Relaxed point defects in NSrF2KCa (R3m)

Each is one defect in a periodic cell, named by the atoms that it adds and removes. Nearby atoms may have rearranged, and its site needn't be the most stable one. Unless it was free, the lattice is the bulk crystal's, which may come from another functional.

N in place of one Sr atom (Ca8F16K8N9Sr7, charge +1), loosely relaxed in r2SCAN:
48
Lattice="-9.3703 3.246 0 -1.8741 -9.7379 0 3.7481 -2.164 9.3965" pbc="T T T"
N -7.699 -0.119 0.001
N -1.894 -9.722 0.134
N -9.272 -3.401 0.121
N -5.62 -3.266 0.105
N -1.952 -3.087 0.134
Sr -9.395 -1.134 1.542
Sr -5.728 -0.99 1.483
Sr -7.48 2.06 1.529
Sr -1.888 -7.548 1.582
Sr -3.745 -4.383 1.577
Sr -7.403 -4.286 1.659
Sr -1.758 -1.046 1.694
F -3.785 -1.98 2.906
F -9.221 -5.519 2.983
F 0.056 -2.193 3.013
F -7.476 -2.14 3.011
F -3.441 -8.755 3.144
F -1.831 -5.442 3.063
F -5.91 0.943 3.085
F -5.595 -5.115 3.187
K -3.738 0.242 4.513
K -1.821 -3.327 4.656
K 0.028 -6.552 4.808
K -7.398 -6.481 4.787
K -3.727 -6.497 4.765
K -5.466 -3.06 4.846
K -1.73 -9.743 4.889
K -7.417 -0.012 4.98
F -1.964 -1.108 5.772
F -7.357 -4.246 6.095
F -5.555 -7.568 6.18
F -1.843 -7.553 6.228
F -0.012 -4.351 6.155
F -3.624 -4.279 6.153
F -5.283 -0.908 6.231
F 0.117 -10.809 6.295
Ca -2.534 -1.347 7.873
Ca 2.033 -7.49 8.331
Ca -1.705 -7.722 8.444
Ca -5.72 -7.593 8.358
Ca -3.774 -4.508 8.361
Ca -0.059 -4.473 8.351
Ca -5.778 -1.005 8.398
Ca -0.087 -10.572 8.496
N -2.477 -9.988 9.052
N -3.592 -9.249 9.177
N -0.549 -1.57 9.2
N 0.314 -8.467 9.382

N in place of one Sr atom (Ca8F16K8N9Sr7, charge -1, atomic moments summing to 1.2 μB), loosely relaxed in r2SCAN:
48
Lattice="-9.3703 3.246 0 -1.8741 -9.7379 0 3.7481 -2.164 9.3965" pbc="T T T"
N -1.864 -9.614 0.064
N -5.637 -3.27 0.112
N -9.33 -3.15 0.099
N -1.847 -3.102 0.069
N -7.5 0.043 0.096
N -4.099 -0.267 0.205
Sr -1.939 -7.484 1.516
Sr -7.486 -4.384 1.522
Sr -3.762 -4.353 1.509
Sr -9.399 -1.014 1.537
Sr -1.86 -0.92 1.477
Sr -7.435 2.221 1.547
Sr -5.809 -1.148 1.682
F -9.386 -5.382 3.036
F -3.743 -2.079 3.04
F -0.109 -2.093 3.049
F -3.516 -8.72 3.138
F -1.884 -5.352 3.071
F -5.553 -5.03 3.138
F -7.612 -2.143 3.145
F -5.941 0.905 3.175
K -7.332 -6.458 4.506
K -3.765 -6.484 4.742
K -3.76 0.132 4.666
K -0.065 -6.602 4.799
K -1.944 -3.184 4.779
K -1.874 -9.758 4.869
K -5.58 -3.094 4.86
K -7.635 0.015 4.943
F 0.211 -10.673 5.941
F -7.437 -4.343 6.044
F -5.67 -7.506 6.092
F -0.167 -4.447 6.109
F -1.951 -7.594 6.22
F -3.757 -4.327 6.154
F -1.981 -1.034 6.164
F -5.594 -0.924 6.159
Ca 0.367 -10.493 8.142
Ca -5.609 -7.461 8.327
Ca 2.029 -7.407 8.288
Ca -0.045 -4.513 8.327
Ca -3.713 -4.314 8.395
Ca -1.925 -0.951 8.411
Ca -5.592 -0.944 8.392
Ca -1.871 -7.703 8.479
N 0.397 -2.023 8.668
N 0.251 -8.455 9.263
N -3.904 -8.577 9.367

N in place of one Sr atom (Ca8F16K8N9Sr7, charge -3), loosely relaxed in r2SCAN:
48
Lattice="-9.3703 3.246 0 -1.8741 -9.7379 0 3.7481 -2.164 9.3965" pbc="T T T"
N -1.788 -3.246 0.029
N -1.935 -9.662 0.092
N -5.637 -3.359 0.061
N -9.305 -3.152 0.094
N -7.487 0.062 0.074
N -3.777 0.68 0.532
Sr -3.753 -4.368 1.448
Sr -1.998 -0.956 1.42
Sr -5.5 -0.944 1.437
Sr -2.015 -7.517 1.452
Sr -7.474 -4.366 1.472
Sr -9.343 -1.01 1.514
Sr -7.404 2.228 1.475
F -9.349 -5.432 3.04
F -1.894 -5.362 3.072
F -7.533 -2.132 3.089
F -3.723 -2.094 3.055
F -0.052 -2.149 3.109
F -3.406 -8.65 3.243
F -5.562 -5.089 3.165
F -5.993 0.973 3.233
K -7.438 -6.473 4.615
K -3.714 0.179 4.573
K -0.042 -6.625 4.672
K -3.736 -6.453 4.745
K -1.791 -9.782 4.823
K -5.588 -3.065 4.754
K -1.919 -3.147 4.797
K -7.597 0.02 4.951
F -5.647 -7.479 6.047
F -0.135 -4.521 5.961
F -7.427 -4.277 5.997
F -3.778 -4.28 6.138
F -1.913 -0.962 6.131
F -5.524 -0.929 6.124
F 0.117 -10.72 6.188
F -1.889 -7.596 6.176
Ca -0.018 -4.602 8.216
Ca 2.03 -7.501 8.273
Ca -5.762 -7.442 8.302
Ca -3.663 -4.293 8.395
Ca -5.61 -0.973 8.379
Ca -1.786 -0.974 8.446
Ca -0.134 -10.708 8.471
Ca -1.916 -7.721 8.457
N -0.028 -2.636 9.08
N 0.216 -8.46 9.246
N -4.011 -8.489 9.271

N in place of one Sr atom (Ca8F16K8N9Sr7, charge +2, atomic moments summing to 0.7 μB), loosely relaxed in r2SCAN:
48
Lattice="-9.3703 3.246 0 -1.8741 -9.7379 0 3.7481 -2.164 9.3965" pbc="T T T"
N -7.666 -0.084 0.03
N -9.338 -3.367 0.123
N -5.656 -3.281 0.088
N -1.984 -3.153 0.131
N -0.07 0.003 0.136
Sr -5.739 -0.998 1.496
Sr -1.892 -7.577 1.625
Sr -3.788 -4.344 1.62
Sr -9.404 -1.124 1.556
Sr -7.488 2.055 1.567
Sr -7.426 -4.276 1.674
Sr -1.761 -1.088 1.74
F -9.251 -5.494 2.948
F -3.804 -2.011 2.876
F -1.849 -5.435 3.018
F 0.065 -2.203 2.989
F -7.479 -2.136 2.986
F -3.432 -8.779 3.126
F -5.893 0.932 3.054
F -5.619 -5.086 3.167
K -3.702 0.24 4.496
K -1.765 -3.345 4.673
K -7.378 -6.474 4.758
K -3.736 -6.465 4.761
K 0.047 -6.541 4.802
K -1.69 -9.743 4.871
K -5.466 -3.066 4.861
K -7.308 -0.055 4.993
F -1.907 -1.11 5.764
F -7.36 -4.248 6.131
F -5.545 -7.571 6.194
F -1.842 -7.532 6.201
F 0.066 -4.358 6.17
F -3.598 -4.228 6.172
F 0.158 -10.829 6.281
F -5.11 -0.945 6.316
Ca -2.584 -1.305 7.822
Ca 1.979 -7.513 8.339
Ca -0.08 -4.503 8.344
Ca -5.803 -7.556 8.351
Ca -1.753 -7.634 8.392
Ca -3.811 -4.476 8.356
Ca -5.791 -1.037 8.424
Ca -0.038 -10.644 8.46
N -2.504 -9.978 9.165
N -3.567 -9.216 9.18
N -0.522 -1.532 9.161
N 0.202 -8.51 9.34

N in place of one Sr atom (Ca8F16K8N9Sr7, charge -2, atomic moments summing to 0.6 μB), loosely relaxed in r2SCAN:
48
Lattice="-9.3703 3.246 0 -1.8741 -9.7379 0 3.7481 -2.164 9.3965" pbc="T T T"
N -11.183 -6.346 0.051
N -5.65 -3.293 0.101
N -9.319 -3.148 0.091
N -1.839 -3.121 0.057
N -7.558 0.042 0.106
N -4.171 -0.294 0.234
Sr -1.955 -0.859 1.367
Sr -1.923 -7.488 1.493
Sr -7.481 -4.376 1.514
Sr -3.747 -4.327 1.485
Sr -9.403 -0.992 1.533
Sr -7.443 2.221 1.52
Sr -5.79 -1.13 1.667
F -3.514 -8.721 3.138
F -9.381 -5.38 3.054
F -1.886 -5.36 3.088
F -5.53 -5.035 3.143
F -3.749 -2.113 3.1
F -0.096 -2.106 3.073
F -7.626 -2.145 3.172
F -5.945 0.912 3.2
K -7.319 -6.464 4.477
K -3.752 -6.483 4.721
K -3.761 0.117 4.659
K -0.065 -6.603 4.806
K -1.938 -3.182 4.778
K -1.895 -9.787 4.882
K -5.584 -3.096 4.851
K -7.647 0.022 4.943
F 0.236 -10.66 5.914
F -7.432 -4.354 6.033
F -5.649 -7.505 6.068
F -0.17 -4.451 6.119
F -3.761 -4.334 6.149
F -5.607 -0.929 6.147
F -1.954 -7.6 6.209
F -2.02 -1.053 6.18
Ca 0.306 -10.53 8.138
Ca -5.594 -7.468 8.321
Ca 2.03 -7.414 8.288
Ca -0.039 -4.439 8.356
Ca -3.707 -4.295 8.4
Ca -5.592 -0.929 8.389
Ca -1.854 -7.72 8.481
Ca -1.828 -0.986 8.461
N 0.407 -1.993 8.713
N 0.268 -8.458 9.276
N -3.887 -8.556 9.39

N in place of one Ca atom (Ca7F16K8N9Sr8, charge +1), loosely relaxed in r2SCAN:
48
Lattice="-9.3703 3.246 0 -1.8741 -9.7379 0 3.7481 -2.164 9.3965" pbc="T T T"
N -1.892 -3.103 0.022
N -3.768 -6.497 0.058
N -9.382 -2.898 0.147
N -3.752 0.128 0.112
N -7.469 0.07 0.186
Sr -7.667 -4.276 1.314
Sr -1.663 -7.511 1.361
Sr -3.766 -4.315 1.485
Sr -5.642 -1.094 1.532
Sr -1.919 -1.109 1.484
Sr -9.397 -1.013 1.59
Sr -7.552 2.059 1.799
Sr -5.346 -7.657 1.899
F -5.799 -5.287 2.717
F -3.319 -8.777 2.759
F -9.319 -5.397 3.031
F -1.9 -5.374 3.015
F -7.496 -2.169 2.983
F -3.694 -2.129 2.986
F -5.7 1.022 3.01
F -0.097 -2.07 3.072
F -5.322 -7.591 4.329
K -5.671 -3.331 4.608
K 0.091 -6.499 4.709
K -1.867 -9.707 4.777
K -7.485 -6.472 4.825
K -1.879 -3.155 4.783
K -7.54 -0.055 4.801
K -3.416 -6.272 5.008
K -3.792 -0.169 5.028
F 0.003 -10.865 6.12
F -0.083 -4.357 6.078
F -7.45 -4.309 6.111
F -3.804 -4.056 6.144
F -5.77 -1.275 6.092
F -1.663 -7.635 6.165
F -1.762 -1.065 6.237
Ca -0.064 -10.744 8.322
Ca -1.757 -7.514 8.322
Ca 1.918 -7.467 8.323
Ca -0.036 -4.264 8.297
Ca -5.541 -1.159 8.281
Ca -3.793 -4.231 8.357
Ca -2.009 -0.989 8.421
N -5.9 -8.886 8.703
N -7.103 -8.664 9.3
N -4.776 -8.493 9.276
N -1.896 -5.43 9.353

N in place of one Ca atom (Ca7F16K8N9Sr8, charge +3), loosely relaxed in r2SCAN:
48
Lattice="-9.3703 3.246 0 -1.8741 -9.7379 0 3.7481 -2.164 9.3965" pbc="T T T"
N -1.795 -3.256 0.026
N -5.668 -3.227 0.048
N -7.559 -0.027 0.05
N -3.82 -6.476 0.105
N -3.738 0.059 0.118
Sr -1.866 -7.474 1.549
Sr -3.806 -4.343 1.511
Sr -5.689 -1.067 1.541
Sr -7.471 -4.275 1.594
Sr -2.085 -1.219 1.576
Sr -9.386 -0.917 1.591
Sr -7.583 2.198 1.556
Sr -5.427 -7.695 1.91
F -3.361 -8.916 2.72
F -5.797 1.134 2.808
F -9.368 -5.383 2.925
F -1.79 -5.384 2.94
F -5.691 -5.31 2.86
F -7.617 -2.172 2.922
F -0.054 -2.104 2.92
F -3.794 -2.194 3.009
F -5.355 -7.713 4.288
K -5.682 -3.298 4.734
K -1.837 -9.713 4.802
K -7.487 -6.569 4.83
K 0.041 -6.526 4.809
K -1.84 -3.192 4.811
K -7.539 0.021 4.768
K -3.485 -6.315 4.934
K -3.722 -0.279 4.974
F -7.482 -4.403 6.126
F -0.022 -4.352 6.098
F -5.763 -1.162 6.095
F -0.003 -10.851 6.171
F -1.765 -7.621 6.237
F -3.759 -4.14 6.161
F -1.724 -1.098 6.253
Ca -0.04 -10.71 8.348
Ca 1.756 -7.622 8.284
Ca -3.764 -4.408 8.318
Ca -0.03 -4.31 8.294
Ca -5.57 -1.127 8.252
Ca -1.997 -7.524 8.394
Ca -1.939 -1.066 8.402
N -5.638 -7.513 9.134
N -6.83 -8.173 9.158
N -4.455 -8.214 9.201
N -5.61 -6.126 9.179

N in place of one Ca atom (Ca7F16K8N9Sr8, charge -1, atomic moments summing to 1.2 μB), loosely relaxed in r2SCAN:
48
Lattice="-9.3703 3.246 0 -1.8741 -9.7379 0 3.7481 -2.164 9.3965" pbc="T T T"
N -1.951 -3.268 0.03
N -5.669 -3.226 0.007
N -3.797 -0.074 0.016
N -0.239 -0.134 0.157
N -9.393 -2.989 0.264
N -7.426 -6.085 0.385
Sr -1.789 -7.643 1.328
Sr -7.578 2.251 1.261
Sr -5.586 -7.634 1.465
Sr -3.805 -4.372 1.47
Sr -1.953 -1.1 1.536
Sr -5.676 -1.041 1.454
Sr -9.432 -0.943 1.505
Sr -7.577 -4.053 1.603
F -5.706 1.137 2.894
F -3.822 -8.622 2.993
F -1.928 -5.38 3.003
F -9.411 -5.339 2.983
F -5.635 -5.328 3.028
F -3.876 -2.205 3.019
F 0.039 -2.047 3.021
F -7.488 -2.014 3.1
K -1.908 -3.286 4.608
K -1.917 -9.614 4.683
K -7.597 -6.415 4.71
K -3.744 -6.44 4.729
K -0.012 -6.394 4.697
K -7.538 0.128 4.724
K -5.645 -3.25 4.785
K -3.846 -0.003 4.756
F -5.684 -7.513 5.735
F -1.875 -1.153 5.872
F -0.109 -10.734 6.083
F -1.824 -7.464 6.069
F -3.716 -4.258 6.099
F -7.568 -4.242 6.099
F -0.059 -4.241 6.068
F -5.759 -1.071 6.065
Ca -1.884 -1.51 8.062
Ca -0.015 -10.866 8.311
Ca 1.899 -7.598 8.343
Ca -1.858 -7.515 8.282
Ca -3.88 -4.398 8.333
Ca -0.006 -4.384 8.312
Ca -5.699 -1.055 8.298
N -3.635 -9.186 8.957
N -3.772 -2.158 9.345
N -0.061 -8.663 9.389

N in place of one Ca atom (Ca7F16K8N9Sr8, charge -3), loosely relaxed in r2SCAN:
48
Lattice="-9.3703 3.246 0 -1.8741 -9.7379 0 3.7481 -2.164 9.3965" pbc="T T T"
N -1.982 -3.22 0.004
N -3.812 -0.052 0.043
N -9.433 -2.889 0.129
N -0.331 -0.112 0.163
N -7.078 -6.7 0.457
Sr -1.76 -7.62 1.209
Sr -7.643 -4.372 1.2
Sr -7.508 2.375 1.193
Sr -3.833 -4.386 1.409
Sr -5.719 -1.027 1.422
Sr -1.991 -1.106 1.534
Sr -9.417 -0.941 1.48
Sr -5.476 -7.653 1.69
F -9.447 -5.319 2.928
F -1.917 -5.286 3.047
F -7.541 -2.087 3.023
F -5.476 -5.348 3.096
F -3.856 -2.204 3.054
F -0.066 -2.121 3.107
F -5.63 0.893 3.104
F -3.702 -8.763 3.164
K -7.632 -6.428 4.56
K -0.026 -6.433 4.61
K -1.836 -9.713 4.692
K -5.711 -3.259 4.663
K -1.921 -3.211 4.724
K -7.534 0.036 4.708
K -3.654 -6.472 4.831
K -3.754 -0.089 4.899
F -5.723 -7.501 5.505
F -7.591 -4.28 6.006
F -0.046 -4.322 6.034
F -0.023 -10.819 6.078
F -1.711 -7.6 6.082
F -3.811 -4.226 6.057
F -5.76 -1.144 6.087
F -1.73 -1.121 6.108
Ca -0.065 -10.858 8.341
Ca -1.991 -7.66 8.33
Ca 1.867 -7.532 8.274
Ca -3.849 -4.285 8.303
Ca -0.069 -4.315 8.297
Ca -5.709 -1.002 8.329
Ca -1.861 -0.913 8.358
N -4.248 -8.33 8.88
N 0.047 -8.674 9.394
N -1.931 -5.398 9.363
N -3.773 -2.072 9.365

N in place of one Ca atom (Ca7F16K8N9Sr8, charge +2, atomic moments summing to 0.6 μB), loosely relaxed in r2SCAN:
48
Lattice="-9.3703 3.246 0 -1.8741 -9.7379 0 3.7481 -2.164 9.3965" pbc="T T T"
N -1.885 -3.109 0.036
N -3.81 -6.487 0.082
N -7.477 0.12 0.129
N -3.735 0.1 0.13
N -9.39 -2.9 0.187
Sr -1.723 -7.425 1.437
Sr -7.642 -4.204 1.406
Sr -3.808 -4.333 1.526
Sr -5.672 -1.089 1.545
Sr -2.043 -1.195 1.599
Sr -9.424 -0.986 1.615
Sr -7.529 2.049 1.745
Sr -5.341 -7.676 1.958
F -3.301 -8.852 2.689
F -5.81 -5.302 2.745
F -9.326 -5.432 2.908
F -1.918 -5.388 3.012
F -7.514 -2.153 2.972
F -3.784 -2.17 3.012
F -0.049 -2.043 3.027
F -5.73 1.046 2.956
F -5.303 -7.665 4.339
K 0.082 -6.524 4.724
K -5.709 -3.312 4.653
K -1.858 -9.684 4.756
K -7.455 -6.505 4.81
K -1.854 -3.189 4.77
K -7.548 -0.027 4.802
K -3.475 -6.251 5.031
K -3.791 -0.23 4.996
F 0.002 -10.839 6.14
F -0.067 -4.379 6.098
F -7.468 -4.348 6.137
F -5.789 -1.231 6.132
F -1.7 -7.613 6.179
F -3.803 -4.013 6.161
F -1.738 -1.089 6.205
Ca -0.108 -10.701 8.324
Ca -1.825 -7.513 8.33
Ca 1.894 -7.499 8.335
Ca -0.035 -4.284 8.309
Ca -5.599 -1.209 8.299
Ca -3.805 -4.249 8.355
Ca -1.896 -1.136 8.377
N -5.748 -8.652 8.702
N -4.554 -8.514 9.102
N -6.934 -8.541 9.159
N -1.913 -5.424 9.393

N in place of one Ca atom (Ca7F16K8N9Sr8, charge +4, atomic moments summing to 0.7 μB), loosely relaxed in r2SCAN:
48
Lattice="-9.3703 3.246 0 -1.8741 -9.7379 0 3.7481 -2.164 9.3965" pbc="T T T"
N -1.819 -3.287 0.025
N -3.82 -6.484 0.123
N -5.696 -3.243 0.093
N -7.583 0.001 0.071
N -3.754 0.056 0.124
Sr -3.802 -4.343 1.547
Sr -1.874 -7.431 1.572
Sr -2.131 -1.252 1.601
Sr -5.686 -1.042 1.58
Sr -9.409 -0.892 1.63
Sr -7.593 2.187 1.582
Sr -7.442 -4.262 1.663
Sr -5.39 -7.738 1.973
F -3.288 -8.958 2.618
F -9.376 -5.367 2.84
F -5.807 1.194 2.776
F -5.698 -5.354 2.851
F -1.809 -5.394 2.941
F -7.63 -2.17 2.895
F -0.052 -2.071 2.894
F -3.825 -2.2 3.015
F -5.262 -7.804 4.299
K -5.681 -3.315 4.728
K -1.857 -9.674 4.789
K 0.056 -6.529 4.804
K -1.82 -3.199 4.805
K -7.582 0.031 4.782
K -7.397 -6.642 4.865
K -3.518 -6.288 5.006
K -3.72 -0.326 5.048
F -7.47 -4.431 6.113
F -0.043 -4.381 6.139
F -5.821 -1.188 6.083
F -0.013 -10.823 6.157
F -3.75 -4.063 6.196
F -1.743 -7.592 6.252
F -1.672 -1.124 6.277
Ca 1.69 -7.602 8.25
Ca -5.623 -1.23 8.219
Ca -0.149 -10.681 8.31
Ca -3.724 -4.363 8.331
Ca -0.058 -4.309 8.319
Ca -1.961 -7.51 8.387
Ca -1.934 -1.121 8.405
N -4.458 -8.163 9.131
N -6.747 -8.097 9.05
N -5.585 -7.456 9.058
N -5.581 -6.116 9.115

N in place of one Ca atom (Ca7F16K8N9Sr8, charge -2, atomic moments summing to 0.6 μB), loosely relaxed in r2SCAN:
48
Lattice="-9.3703 3.246 0 -1.8741 -9.7379 0 3.7481 -2.164 9.3965" pbc="T T T"
N -3.772 -6.513 0.012
N -1.935 -3.268 0.021
N -5.646 -3.183 0.012
N -3.774 -0.1 0.015
N -0.234 -0.126 0.134
N -9.392 -2.998 0.237
N -7.356 -6.063 0.482
Sr -7.465 2.294 1.17
Sr -1.77 -7.649 1.317
Sr -3.812 -4.38 1.438
Sr -5.676 -1.038 1.426
Sr -5.595 -7.634 1.461
Sr -1.939 -1.101 1.521
Sr -9.413 -0.952 1.487
Sr -7.559 -4.082 1.595
F -5.71 1.104 2.916
F -3.827 -8.648 3.01
F -1.931 -5.373 3.012
F -3.87 -2.197 3.023
F -9.485 -5.278 3.056
F -5.59 -5.282 3.071
F -0.021 -2.088 3.054
F -7.493 -2.009 3.113
K -7.618 -6.397 4.643
K -1.924 -3.292 4.612
K -1.936 -9.626 4.701
K -3.747 -6.453 4.714
K -0.032 -6.387 4.713
K -3.86 -0.008 4.734
K -7.541 0.14 4.704
K -5.653 -3.226 4.777
F -5.717 -7.505 5.673
F -1.913 -1.161 5.866
F -0.094 -10.729 6.073
F -1.845 -7.463 6.087
F -7.564 -4.251 6.088
F -3.744 -4.274 6.081
F -0.047 -4.22 6.057
F -5.773 -1.058 6.065
Ca -1.87 -1.437 8.084
Ca -0.026 -10.864 8.313
Ca -1.945 -7.582 8.33
Ca 1.894 -7.602 8.346
Ca -3.858 -4.406 8.326
Ca -0.003 -4.387 8.307
Ca -5.685 -1.053 8.302
N -3.601 -9.222 9.039
N -3.792 -2.202 9.319

K in place of one F atom (Ca8F15K9N8Sr8, charge +2), relaxed in r2SCAN:
48
Lattice="-9.3703 3.246 0 -1.8741 -9.7379 0 3.7481 -2.164 9.3965" pbc="T T T"
N -1.877 -3.27 0.041
N -7.477 -0.007 0.04
N -3.771 -6.489 0.061
N -5.621 -3.251 0.087
N 0.005 -0.053 0.064
N -3.732 -0.008 0.062
N -7.499 -6.526 0.156
Sr -1.886 -7.579 1.409
Sr -9.357 -1.104 1.431
Sr -5.606 -7.599 1.51
Sr -7.495 -4.288 1.471
Sr -3.747 -4.306 1.505
Sr -5.604 -1.085 1.517
Sr -1.864 -1.11 1.502
Sr -7.531 2.034 1.559
F -1.734 -5.377 2.906
F -9.515 -5.302 2.939
F -3.73 -8.66 3.032
F -7.534 -2.186 2.993
F -3.734 -2.168 3.026
F 0.005 -2.204 3.025
F -5.612 1.055 3.066
F -5.62 -5.501 3.255
K -3.387 -6.454 4.399
K -7.842 -6.439 4.372
K -3.724 -0.06 4.627
K -5.637 -3.088 4.685
K -1.884 -9.775 4.799
K -0.027 -6.473 4.786
K -1.852 -3.184 4.772
K -7.537 -0.032 4.786
F -7.486 -4.407 6.023
F -3.768 -4.415 6.012
F 0.134 -10.8 6.091
F -2.011 -7.583 6.128
F -0.045 -4.335 6.133
F -5.551 -0.969 6.091
F -1.945 -0.984 6.135
K -5.632 -5.961 6.325
Ca 0 -10.839 8.329
Ca 1.77 -7.532 8.324
Ca -3.637 -4.284 8.317
Ca -5.63 -1.117 8.318
Ca -1.896 -7.582 8.369
Ca 0.009 -4.325 8.355
Ca -1.843 -1.096 8.365
Ca -5.6 -7.8 8.546
N -5.605 -5.497 9.154

K in place of one F atom (Ca8F15K9N8Sr8, charge +1, atomic moments summing to 0.4 μB), relaxed in r2SCAN:
48
Lattice="-9.3703 3.246 0 -1.8741 -9.7379 0 3.7481 -2.164 9.3965" pbc="T T T"
N -1.884 -3.259 0.049
N -7.473 0.001 0.044
N -7.489 -6.522 0.15
N -3.77 -6.489 0.063
N -5.621 -3.247 0.071
N -3.742 -0.008 0.062
N -0.011 -0.05 0.064
Sr -1.866 -7.593 1.407
Sr -9.364 -1.115 1.417
Sr -5.608 -7.599 1.526
Sr -7.513 -4.304 1.455
Sr -3.766 -4.314 1.507
Sr -5.597 -1.074 1.518
Sr -1.871 -1.097 1.51
Sr -7.523 2.08 1.54
F -1.787 -5.406 2.92
F -3.691 -8.675 2.986
F -9.461 -5.332 2.963
F -7.524 -2.166 2.981
F -3.738 -2.172 3.022
F 0.022 -2.215 3.003
F -5.656 1.028 3.037
F -5.624 -5.418 3.159
K -7.78 -6.519 4.496
K -3.452 -6.543 4.513
K -5.627 -3.137 4.635
K -0.01 -6.44 4.717
K -1.805 -3.238 4.698
K -1.935 -9.751 4.78
K -3.743 -0.054 4.778
K -7.525 -0.018 4.795
F -7.563 -4.333 6.022
F -3.671 -4.336 6.011
F -0.03 -10.8 6.1
F -1.82 -7.577 6.121
F -0.021 -4.342 6.129
F -1.88 -1.158 6.123
F -5.647 -1.122 6.098
K -5.618 -5.748 6.408
Ca -0.012 -10.834 8.333
Ca 1.743 -7.507 8.325
Ca -3.622 -4.259 8.32
Ca 0.006 -4.324 8.349
Ca -5.626 -1.11 8.32
Ca -1.894 -7.587 8.356
Ca -1.846 -1.081 8.35
Ca -5.607 -7.799 8.467
N -5.616 -5.455 9.199

K in place of one N atom (Ca8F16K9N7Sr8, charge +2), relaxed in r2SCAN:
48
Lattice="-9.3703 3.246 0 -1.8741 -9.7379 0 3.7481 -2.164 9.3965" pbc="T T T"
N -7.487 -6.475 0.149
N -3.761 -6.51 0.131
N -1.876 -3.283 0.1
N -9.344 -3.24 0.106
N -3.792 0.011 0.13
N -5.623 -3.238 0.151
N -7.515 0.007 0.158
Sr -1.868 -7.506 1.533
Sr -1.946 -1.137 1.496
Sr -5.636 -7.563 1.637
Sr -7.475 -4.295 1.638
Sr -3.747 -4.317 1.586
Sr -9.378 -1.109 1.618
Sr -5.618 -1.101 1.61
Sr -7.446 2.133 1.565
F -3.71 -8.675 2.965
F -9.422 -5.405 3.015
F -1.842 -5.433 3.049
F -0.041 -2.118 3.002
F -5.601 -5.425 3.066
F -7.516 -2.187 3.094
F -3.698 -2.169 3.054
F -5.656 1.106 3.166
K -1.974 -9.667 4.72
K -7.531 -6.33 4.678
K -7.656 -0.068 4.676
K -3.598 -0.06 4.669
K -3.617 -6.43 4.768
K -5.586 -3.355 4.761
K -0.027 -6.52 4.878
K -1.883 -3.226 4.862
F -0.163 -10.732 6.047
F -5.483 -7.478 6.04
F -5.603 -1.229 6.043
F -1.893 -7.614 6.234
F -7.469 -4.315 6.177
F -3.738 -4.325 6.219
F -0.015 -4.334 6.176
F -1.86 -1.052 6.201
K -5.625 1.092 6.655
Ca -0.428 -10.603 8.303
Ca -5.238 -7.361 8.304
Ca -5.631 -1.536 8.301
Ca 1.851 -7.631 8.389
Ca -1.843 -7.523 8.447
Ca -3.682 -4.311 8.436
Ca -0.018 -4.337 8.393
Ca -1.943 -1.065 8.416

K in place of one N atom (Ca8F16K9N7Sr8, charge +4), relaxed in r2SCAN:
48
Lattice="-9.3703 3.246 0 -1.8741 -9.7379 0 3.7481 -2.164 9.3965" pbc="T T T"
N -3.781 -6.661 0.038
N -9.376 -3.229 0.043
N -7.486 -6.492 0.068
N -1.94 -3.302 0.064
N -3.85 -0.032 0.063
N -7.659 0.057 0.082
N -5.661 -3.261 0.15
Sr -2.018 -1.163 1.471
Sr -5.583 -7.629 1.62
Sr -1.868 -7.433 1.583
Sr -3.763 -4.32 1.584
Sr -5.629 -1.098 1.619
Sr -9.403 -1.038 1.641
Sr -7.361 2.101 1.628
Sr -7.5 -4.307 1.667
F -3.629 -8.738 2.91
F -9.442 -5.437 2.918
F -0.03 -2.016 2.896
F -5.6 -5.423 3.032
F -1.904 -5.443 3.035
F -7.533 -2.156 3.046
F -3.685 -2.144 3
F -5.624 1.089 3.044
K -1.803 -9.695 4.664
K -5.552 -3.191 4.676
K -7.534 -0.024 4.746
K -3.734 -6.46 4.778
K -7.452 -6.311 4.801
K -3.498 -0.056 4.814
K -0.04 -6.532 4.913
K -1.903 -3.225 4.908
F 0.098 -10.806 6.115
F -5.688 -7.616 6.145
F -0.001 -4.331 6.132
F -5.523 -0.984 6.126
F -7.328 -4.079 6.222
F -1.997 -7.664 6.28
F -3.861 -4.33 6.273
F -1.477 -1.067 6.3
K -5.664 1.084 7.578
Ca -1.038 -10.421 7.979
Ca -5.765 -2.129 8.018
Ca -4.786 -7.096 8.092
Ca -0.036 -4.348 8.336
Ca 1.768 -7.777 8.361
Ca -2.123 -1.056 8.402
Ca -1.762 -7.486 8.475
Ca -3.625 -4.267 8.479

K in place of one N atom (Ca8F16K9N7Sr8, charge +3, atomic moments summing to 0.4 μB), loosely relaxed in r2SCAN:
48
Lattice="-9.3703 3.246 0 -1.8741 -9.7379 0 3.7481 -2.164 9.3965" pbc="T T T"
N -7.436 -6.506 0.093
N -3.781 -6.548 0.072
N -1.895 -3.283 0.058
N -9.348 -3.216 0.083
N -7.568 -0.006 0.143
N -3.784 0.004 0.056
N -5.612 -3.232 0.18
Sr -1.924 -1.117 1.442
Sr -1.887 -7.502 1.52
Sr -5.613 -7.59 1.633
Sr -3.723 -4.316 1.585
Sr -9.403 -1.093 1.65
Sr -5.596 -1.079 1.6
Sr -7.428 2.118 1.579
Sr -7.471 -4.303 1.668
F -3.694 -8.682 2.946
F -1.889 -5.483 3.047
F -9.401 -5.413 2.965
F -3.651 -2.128 3
F -0.018 -2.105 2.961
F -5.581 -5.42 3.056
F -7.509 -2.167 3.058
F -5.645 1.108 3.066
K -1.891 -9.681 4.629
K -7.486 -6.366 4.728
K -5.562 -3.254 4.713
K -7.569 -0.039 4.695
K -3.549 -0.052 4.767
K -3.701 -6.46 4.855
K -0.025 -6.536 4.894
K -1.859 -3.209 4.873
F -0.058 -10.749 6.026
F -5.674 -7.604 6.14
F 0.02 -4.337 6.149
F -5.553 -1.07 6.075
F -3.773 -4.274 6.248
F -7.391 -4.248 6.176
F -1.9 -7.688 6.262
F -1.636 -1.043 6.256
K -5.806 1.084 7.291
Ca -0.915 -10.351 8.059
Ca -5.652 -1.903 8.155
Ca -5.103 -7.296 8.277
Ca 1.805 -7.703 8.371
Ca -0.017 -4.327 8.359
Ca -2.047 -1.101 8.425
Ca -1.82 -7.446 8.465
Ca -3.63 -4.328 8.465
